Relaxed surfaces of Sc3Mn4Fe14In4Sn14 (Amm2)

Miller indices refer to the conventional cell with roughly a = 9.0 Å, b = 16.1 Å, c = 9.4 Å. A slab's termination, or an adsorbate's site, needn't be the most stable one. Unless it was free, the lattice is the bulk crystal's, which may come from another functional.

A (100) slab (28 Fe, 8 In, 8 Mn, 6 Sc and 28 Sn atoms, net moment 3.3 μB), relaxed in r2SCAN with the first 39 atoms held:
78
Lattice="9.3047 0 0 -4.5798 8.0995 0 0 0 31.4498" pbc="T T F"
Sn 4.62 2.732 6.176
Sn 0.104 5.366 6.176
Sn 4.724 8.098 6.196
Mn 6.963 1.365 6.846
Mn -2.239 6.732 6.846
Fe 2.333 1.413 7.004
Fe 0.081 2.727 7.004
Fe 2.362 4.049 7.031
Fe 7.013 4.048 6.994
Fe 4.642 5.37 7.008
Fe 2.39 6.684 7.008
Fe 0.072 8.098 6.994
Sn 3.092 0 9.193
Sn -1.522 2.692 9.193
Sn 1.578 2.705 9.228
Sc 4.681 2.697 9.234
Sc 0.044 5.402 9.234
Sn 3.146 5.394 9.232
Sn 6.245 5.406 9.195
Sn 1.632 8.097 9.195
Sc 4.724 8.099 9.239
Fe 2.342 1.386 11.4
Mn 6.984 1.351 11.414
Fe 0.054 2.721 11.4
Fe 2.363 4.051 11.391
Fe 7.006 4.05 11.409
Fe 4.673 5.382 11.413
Mn -2.262 6.745 11.414
Fe 2.385 6.716 11.413
Fe 0.077 8.092 11.409
Sn 0.007 0.011 12.217
Sn 4.657 2.703 12.218
Sn 0.061 5.384 12.218
In 3.104 0.032 13.723
In -1.5 2.718 13.723
In 1.578 2.705 13.723
In 3.141 5.385 13.723
Sn 6.245 5.395 13.723
Sn 1.623 8.092 13.723
Sn 0.007 0.013 15.195
Sn 4.656 2.702 15.182
Sn 0.061 5.383 15.182
Fe 7.007 4.047 16.049
Fe 4.669 5.378 16.045
Fe 2.383 6.712 16.045
Fe 0.074 8.091 16.049
Fe 2.344 1.385 16.064
Mn 6.983 1.351 16.052
Fe 0.052 2.722 16.064
Fe 2.362 4.05 16.068
Mn -2.261 6.743 16.052
Sc 4.692 2.682 18.106
Sc 0.025 5.405 18.106
Sc 4.722 8.095 18.128
Sn 3.103 0.009 18.273
Sn -1.52 2.706 18.273
Sn 1.576 2.702 18.256
Sn 3.147 5.394 18.263
Sn 6.23 5.382 18.26
Sn 1.619 8.072 18.26
Mn 6.978 1.341 20.512
Fe 2.324 1.389 20.481
Fe 0.065 2.707 20.481
Fe 2.355 4.037 20.46
Fe 7 4.048 20.49
Fe 4.666 5.379 20.488
Mn -2.267 6.734 20.512
Fe 2.386 6.709 20.488
Fe 0.078 8.086 20.49
Sn 4.651 2.697 21.137
Sn 0.058 5.376 21.137
Sn 4.724 8.097 21.15
In 3.074 0.047 22.919
In -1.472 2.699 22.919
In 3.107 5.326 22.916
Sn 6.202 5.354 22.891
Sn 1.607 8.034 22.891
In 1.577 2.704 22.972

A (100) slab with F added as an adsorbate (1 F, 28 Fe, 8 In, 8 Mn, 6 Sc and 28 Sn atoms, net moment 4 μB), relaxed in r2SCAN with the first 39 atoms held:
79
Lattice="9.3047 0 0 -4.5798 8.0995 0 0 0 31.4498" pbc="T T F"
In 3.078 0.054 6.043
In -1.468 2.706 6.043
In 1.583 2.714 5.985
In 3.113 5.336 6.046
Sn 6.203 5.361 6.078
Sn 1.614 8.038 6.078
Sn 0.001 0.003 7.711
Sn 4.659 2.704 7.712
Sn 0.061 5.386 7.712
Fe 2.333 1.397 8.494
Mn 6.984 1.351 8.468
Fe 0.068 2.718 8.494
Fe 2.359 4.044 8.509
Fe 7.008 4.052 8.488
Fe 4.666 5.382 8.488
Mn -2.262 6.744 8.468
Fe 2.388 6.711 8.488
Fe 0.078 8.095 8.488
Sc 0 0 10.714
Sn 3.102 0.015 10.714
Sn -1.514 2.708 10.714
Sn 1.579 2.707 10.714
Sc 4.694 2.69 10.714
Sc 0.031 5.41 10.714
Sn 3.146 5.394 10.714
Sn 6.234 5.391 10.714
Sn 1.624 8.08 10.714
Fe 2.342 1.386 12.905
Mn 6.984 1.351 12.919
Fe 0.054 2.721 12.905
Fe 2.363 4.051 12.896
Fe 7.006 4.05 12.914
Fe 4.673 5.382 12.918
Mn -2.262 6.745 12.919
Fe 2.385 6.716 12.918
Fe 0.077 8.092 12.914
Sn 0.007 0.011 13.722
Sn 4.657 2.703 13.723
Sn 0.061 5.384 13.723
In 3.103 0.023 15.23
In -1.51 2.714 15.233
In 1.572 2.701 15.227
In 3.14 5.388 15.225
Sn 6.247 5.393 15.235
Sn 1.62 8.098 15.235
Sn -0.001 0.01 16.721
Sn 4.653 2.699 16.724
Sn 0.052 5.382 16.723
Fe 2.357 4.046 17.538
Fe 4.674 5.378 17.537
Mn -2.268 6.742 17.548
Fe 2.37 6.717 17.539
Fe 2.339 1.381 17.552
Mn 6.979 1.355 17.562
Fe 0.036 2.719 17.558
Fe 7.004 4.04 17.564
Fe 0.069 8.087 17.554
Sn 1.567 2.708 19.714
Sc 4.682 2.693 19.713
Sc 0.033 5.398 19.715
Sn 3.141 5.384 19.709
Sc 4.713 8.096 19.701
Sn 3.08 0 19.757
Sn 6.207 0.002 19.761
Sn -1.519 2.692 19.8
Sn 6.245 5.402 19.757
Fe 4.637 0.029 21.925
Fe 2.293 1.386 21.919
Fe 2.328 4.065 21.889
Fe 4.65 5.325 21.921
Fe 2.438 6.708 21.902
Fe 0.175 2.734 22.028
Fe 6.931 4.1 22.012
Mn -2.194 6.706 22.073
Mn 6.923 1.302 22.161
Sn 4.772 7.954 22.743
Sn 4.489 2.707 22.778
Sn 0.196 5.513 22.773
F -1.466 2.772 23.358

A (100) slab with F added as an adsorbate (1 F, 28 Fe, 8 In, 8 Mn, 6 Sc and 28 Sn atoms, net moment 4.1 μB), relaxed in r2SCAN with the first 39 atoms held:
79
Lattice="9.3047 0 0 -4.5798 8.0995 0 0 0 31.4498" pbc="T T F"
In 3.078 0.054 6.043
In -1.468 2.706 6.043
In 1.583 2.714 5.985
In 3.113 5.336 6.046
Sn 6.203 5.361 6.078
Sn 1.614 8.038 6.078
Sn 0.001 0.003 7.711
Sn 4.659 2.704 7.712
Sn 0.061 5.386 7.712
Fe 2.333 1.397 8.494
Mn 6.984 1.351 8.468
Fe 0.068 2.718 8.494
Fe 2.359 4.044 8.509
Fe 7.008 4.052 8.488
Fe 4.666 5.382 8.488
Mn -2.262 6.744 8.468
Fe 2.388 6.711 8.488
Fe 0.078 8.095 8.488
Sc 0 0 10.714
Sn 3.102 0.015 10.714
Sn -1.514 2.708 10.714
Sn 1.579 2.707 10.714
Sc 4.694 2.69 10.714
Sc 0.031 5.41 10.714
Sn 3.146 5.394 10.714
Sn 6.234 5.391 10.714
Sn 1.624 8.08 10.714
Fe 2.342 1.386 12.905
Mn 6.984 1.351 12.919
Fe 0.054 2.721 12.905
Fe 2.363 4.051 12.896
Fe 7.006 4.05 12.914
Fe 4.673 5.382 12.918
Mn -2.262 6.745 12.919
Fe 2.385 6.716 12.918
Fe 0.077 8.092 12.914
Sn 0.007 0.011 13.722
Sn 4.657 2.703 13.723
Sn 0.061 5.384 13.723
In 3.108 0.031 15.23
Sn 6.206 0 15.235
In -1.503 2.721 15.23
In 1.581 2.71 15.227
Sn -3.055 5.402 15.235
In 3.147 5.394 15.23
Sn 0.012 0.02 16.728
Sn 4.663 2.71 16.722
Sn 0.064 5.393 16.722
Fe 2.349 1.389 17.549
Mn 6.989 1.363 17.547
Fe 0.053 2.728 17.549
Mn -2.254 6.755 17.547
Fe 4.664 0.001 17.554
Fe -2.294 4.061 17.554
Fe 2.373 4.068 17.552
Fe 4.674 5.389 17.551
Fe 2.391 6.721 17.551
Sc 0.006 0.011 19.72
Sn 1.587 2.72 19.706
Sc 4.695 2.716 19.709
Sc 0.054 5.423 19.709
Sn 3.104 0.016 19.76
Sn 6.227 0.01 19.752
Sn -1.514 2.71 19.76
Sn -3.057 5.426 19.752
Sn 3.15 5.4 19.765
Fe 2.355 1.432 21.912
Fe 0.087 2.755 21.912
Fe 6.965 4.034 21.921
Fe 0.083 8.048 21.921
Fe 2.315 3.968 21.977
Fe 4.741 5.333 22.005
Fe 2.309 6.752 22.005
Mn 7.021 1.337 22.071
Mn -2.292 6.77 22.071
Sn 0.086 0.148 22.78
Sn 4.686 2.582 22.76
Sn -0.059 5.35 22.76
F 3.16 5.42 23.334

A (100) slab (28 Fe, 8 In, 8 Mn, 6 Sc and 28 Sn atoms, net moment 3.9 μB), relaxed in r2SCAN with the first 39 atoms held:
78
Lattice="9.3047 0 0 -4.5798 8.0995 0 0 0 31.4498" pbc="T T F"
In 3.078 0.054 6.043
In -1.468 2.706 6.043
In 1.583 2.714 5.985
In 3.113 5.336 6.046
Sn 6.203 5.361 6.078
Sn 1.614 8.038 6.078
Sn 0.001 0.003 7.711
Sn 4.659 2.704 7.712
Sn 0.061 5.386 7.712
Fe 2.333 1.397 8.494
Mn 6.984 1.351 8.468
Fe 0.068 2.718 8.494
Fe 2.359 4.044 8.509
Fe 7.008 4.052 8.488
Fe 4.666 5.382 8.488
Mn -2.262 6.744 8.468
Fe 2.388 6.711 8.488
Fe 0.078 8.095 8.488
Sc 0 0 10.714
Sn 3.102 0.015 10.714
Sn -1.514 2.708 10.714
Sn 1.579 2.707 10.714
Sc 4.694 2.69 10.714
Sc 0.031 5.41 10.714
Sn 3.146 5.394 10.714
Sn 6.234 5.391 10.714
Sn 1.624 8.08 10.714
Fe 2.342 1.386 12.905
Mn 6.984 1.351 12.919
Fe 0.054 2.721 12.905
Fe 2.363 4.051 12.896
Fe 7.006 4.05 12.914
Fe 4.673 5.382 12.918
Mn -2.262 6.745 12.919
Fe 2.385 6.716 12.918
Fe 0.077 8.092 12.914
Sn 0.007 0.011 13.722
Sn 4.657 2.703 13.723
Sn 0.061 5.384 13.723
In 3.101 0.024 15.232
In -1.513 2.714 15.233
In 1.571 2.7 15.227
In 3.138 5.386 15.226
Sn 6.247 5.395 15.234
Sn 1.617 8.094 15.234
Sn -0.002 0.008 16.72
Sn 4.651 2.698 16.724
Sn 0.05 5.381 16.722
Fe 2.353 4.045 17.539
Fe 4.674 5.376 17.537
Fe 2.371 6.718 17.537
Mn 6.976 1.35 17.556
Fe 2.336 1.375 17.552
Fe 0.037 2.718 17.555
Fe 6.998 4.044 17.562
Mn -2.269 6.741 17.553
Fe 0.067 8.089 17.557
Sn 1.569 2.701 19.715
Sc 4.675 2.691 19.713
Sc 0.036 5.401 19.711
Sn 3.136 5.384 19.706
Sc 4.716 8.091 19.699
Sn 7.775 2.691 19.776
Sn 6.238 5.399 19.771
Sn -1.498 8.095 19.771
Sn 1.625 8.093 19.767
Fe 2.348 4.04 21.902
Fe 4.618 5.364 21.941
Fe 2.382 6.67 21.94
Fe 2.315 1.414 21.95
Fe 0.084 2.713 21.957
Fe 6.997 4.037 21.987
Fe 0.066 8.088 21.966
Mn 6.95 1.363 22.104
Mn -2.244 6.721 22.104
Sn 4.713 8.085 22.75
Sn 4.597 2.725 22.783
Sn 0.1 5.354 22.785
